Relaxed structures: Fm-3m NiSi2(111) on P-6m2 WC(11-20)

7 cells of NiSi2(111) on 6 of WC(11-20), with [12-3] along [1-103]; the film is strained by +0.1% and −2.4% in the plane and +1.0% along its normal. The learned potential PET-MAD placed the film on the substrate, for up to three pairs of terminations. DFT then relaxed up to 6 Å on each side of the interface, with the rest of the substrate held and the rest of the film rigid, and the same atoms of each slab alone.

The strained slab of Fm-3m NiSi2(111) alone (28 Ni and 56 Si atoms), relaxed in r2SCAN+rVV10:
84
Lattice="8.4986 5.0315 0 -8.4986 5.0315 0 0 0 24" pbc="T T F"
Si 0.583 1.673 6.631
Si -3.059 2.392 6.631
Si 3.011 4.548 6.631
Si -0.631 5.267 6.631
Si -4.273 5.986 6.631
Si 1.797 8.142 6.631
Si -1.845 8.861 6.631
Ni 2.611 2.404 7.352
Ni -1.031 3.122 7.352
Ni -4.673 3.841 7.352
Ni 5.039 5.279 7.352
Ni 1.397 5.997 7.352
Ni -2.245 6.716 7.352
Ni 0.183 9.591 7.352
Si -1.429 0.98 8.076
Si 4.641 3.136 8.076
Si 0.999 3.855 8.076
Si -2.643 4.574 8.076
Si -6.286 5.292 8.076
Si 3.427 6.73 8.076
Si -0.215 7.449 8.076
Si 2.614 2.41 9.637
Si -1.029 3.128 9.637
Si -4.671 3.847 9.637
Si 5.042 5.285 9.637
Si 1.4 6.004 9.637
Si -2.243 6.722 9.637
Si 0.185 9.598 9.637
Ni -1.425 0.989 10.435
Ni 4.646 3.145 10.435
Ni 1.003 3.864 10.435
Ni -2.639 4.583 10.435
Ni -6.281 5.301 10.435
Ni 3.431 6.739 10.435
Ni -0.211 7.458 10.435
Si 0.608 1.723 11.228
Si -3.034 2.442 11.228
Si 3.037 4.598 11.228
Si -0.606 5.317 11.228
Si -4.248 6.036 11.228
Si 1.823 8.192 11.228
Si -1.82 8.911 11.228
Si -1.416 1.001 12.768
Si 4.654 3.157 12.768
Si 1.012 3.876 12.768
Si -2.63 4.595 12.768
Si -6.273 5.314 12.768
Si 3.44 6.751 12.768
Si -0.202 7.47 12.768
Ni 0.615 1.735 13.54
Ni -3.028 2.453 13.54
Ni 3.043 4.61 13.54
Ni -0.6 5.329 13.54
Ni -4.242 6.047 13.54
Ni 1.829 8.204 13.54
Ni -1.814 8.922 13.54
Si 2.648 2.467 14.357
Si -0.995 3.186 14.357
Si -4.637 3.904 14.357
Si 5.076 5.342 14.357
Si 1.433 6.061 14.357
Si -2.209 6.779 14.357
Si 0.219 9.655 14.357
Si 0.61 1.731 15.907
Si -3.033 2.45 15.907
Si 3.038 4.606 15.907
Si -0.605 5.325 15.907
Si -4.247 6.044 15.907
Si 1.824 8.2 15.907
Si -1.819 8.919 15.907
Ni 2.642 2.467 16.648
Ni -1.001 3.185 16.648
Ni -4.643 3.904 16.648
Ni 5.07 5.342 16.648
Ni 1.427 6.061 16.648
Ni -2.215 6.779 16.648
Ni 0.213 9.654 16.648
Si -1.397 1.045 17.427
Si 4.674 3.202 17.427
Si 1.032 3.92 17.427
Si -2.611 4.639 17.427
Si -6.253 5.358 17.427
Si 3.46 6.795 17.427
Si -0.182 7.514 17.427
